Relaxed point defects in Nb2C (P-3m1)

Each is one defect in a periodic cell, named by the atoms that it adds and removes. Nearby atoms may have rearranged, and its site needn't be the most stable one. Unless it was free, the lattice is the bulk crystal's, which may come from another functional.

Mg in place of one Nb atom (C18MgNb35), relaxed in r2SCAN:
54
Lattice="-9.3998 0 0 4.6999 -8.1405 0 0 0 9.9658" pbc="T T T"
C -1.571 -8.138 0.005
C 1.571 -8.138 0.005
C 0 -5.432 0.005
C -7.829 -2.711 0.005
C -4.7 -2.718 0.005
C -1.571 -2.711 0.005
Nb -1.594 -6.325 1.24
Nb 1.594 -6.325 1.24
Nb -6.259 -3.645 1.24
Nb -3.141 -3.645 1.24
Nb -7.853 -0.884 1.24
Nb -4.7 -0.904 1.235
Nb -1.547 -0.884 1.24
Mg -4.7 -6.331 1.307
Nb 0 -3.618 1.258
Nb -3.124 -7.242 3.748
Nb 0 -7.228 3.732
Nb 3.124 -7.242 3.748
Nb -4.7 -4.511 3.748
Nb -1.57 -4.525 3.737
Nb 1.57 -4.525 3.737
Nb -6.274 -1.813 3.732
Nb -3.126 -1.813 3.732
Nb 0 -1.805 3.737
C -3.133 -5.427 4.993
C 0 -5.428 4.983
C 3.133 -5.427 4.993
C -7.832 -2.713 4.983
C -4.7 -2.712 4.979
C -1.567 -2.713 4.983
C -6.265 -0.001 4.979
C -3.134 -0.001 4.979
C 0 -0.001 4.993
Nb -4.7 -6.331 6.231
Nb -1.569 -6.331 6.232
Nb 1.569 -6.331 6.232
Nb -6.266 -3.62 6.232
Nb -3.134 -3.62 6.232
Nb 0 -3.618 6.221
Nb -7.834 -0.903 6.232
Nb -4.7 -0.904 6.225
Nb -1.565 -0.903 6.232
Nb -3.156 -7.223 8.737
Nb 0 -7.235 8.728
Nb 3.156 -7.223 8.737
Nb -4.7 -4.548 8.737
Nb -1.55 -4.513 8.702
Nb 1.55 -4.513 8.702
Nb -6.267 -1.809 8.728
Nb -3.133 -1.809 8.728
Nb 0 -1.828 8.702
C -3.077 -5.395 9.921
C 3.077 -5.395 9.921
C 0 -0.065 9.921
